Relaxed point defects in Ca2MgRh2 (Immm)

Each is one defect in a periodic cell, named by the atoms that it adds and removes. Nearby atoms may have rearranged, and its site needn't be the most stable one. Unless it was free, the lattice is the bulk crystal's, which may come from another functional.

One interstitial H atom (Ca4HMg2Rh4), relaxed in r2SCAN with the lattice free:
11
Lattice="2.0786 -2.9955 4.3531 -2.0786 -2.9957 -4.3529 4.2011 -0.0002 -8.7274" pbc="T T T"
Ca 2.129 -3.079 -10.505
Ca 2.179 -3.079 -7.084
Mg 0.113 -3.079 -4.502
Rh 2.105 -4.765 -4.439
Mg 4.097 -3.079 -4.43
Rh 2.105 -1.393 -4.439
Ca 2.096 -3.079 -1.854
H 0.033 -3.079 -0.728
Rh 0.005 -4.67 -0.078
Rh 0.005 -1.488 -0.078
Ca 2.012 -3.079 1.608

One Ca vacancy (Ca23Mg12Rh24), relaxed in r2SCAN:
59
Lattice="0 -5.8284 8.7084 0 0 17.4168 -12.5849 0 0" pbc="T T T"
Mg -6.292 0 0.001
Mg -10.655 0 0.088
Mg -1.93 0 0.088
Ca -8.385 0 2.613
Ca -4.2 0 2.613
Mg 0 -2.865 4.345
Rh -6.292 -1.33 4.34
Rh -10.439 -1.317 4.379
Rh -2.146 -1.317 4.379
Ca 0 0 5.982
Ca -8.38 0 6.104
Ca -4.205 0 6.104
Ca -10.468 -2.9 6.913
Ca -2.117 -2.9 6.913
Ca -6.292 -2.931 6.96
Rh 0 -4.082 8.488
Rh -8.446 -4.292 8.731
Rh -4.139 -4.292 8.731
Rh -8.37 -1.649 8.722
Rh -4.214 -1.649 8.722
Rh 0 -1.477 8.66
Mg -10.418 0 8.692
Mg -6.292 0 8.709
Mg -2.167 0 8.692
Ca -10.558 -2.971 10.452
Ca -2.027 -2.971 10.452
Ca -6.292 -2.925 10.463
Ca -8.395 0 11.296
Ca -4.19 0 11.296
Ca 0 0 11.283
Rh -6.292 -4.498 13.049
Mg -8.389 -2.912 13.049
Mg -4.196 -2.912 13.049
Rh -10.499 -1.329 13.003
Rh -2.086 -1.329 13.003
Rh -10.439 -4.511 13.087
Rh -2.146 -4.511 13.087
Mg 0 -2.963 13.053
Rh -6.292 -1.309 13.093
Ca -8.446 0 14.829
Ca -4.139 0 14.829
Ca 0 0 14.764
Ca -10.468 -2.929 15.621
Ca -2.117 -2.929 15.621
Ca -6.292 -2.898 15.668
Rh 0 -1.746 17.196
Rh 0 -4.351 17.369
Rh -8.37 -4.179 17.431
Rh -4.214 -4.179 17.431
Rh -8.446 -1.537 17.439
Rh -4.139 -1.537 17.439
Ca -10.558 -2.857 19.16
Ca -6.292 -2.903 19.171
Ca -2.027 -2.857 19.16
Rh -10.499 -4.5 21.711
Rh -2.086 -4.5 21.711
Rh -6.292 -4.52 21.801
Mg -8.389 -2.916 21.757
Mg -4.196 -2.916 21.757
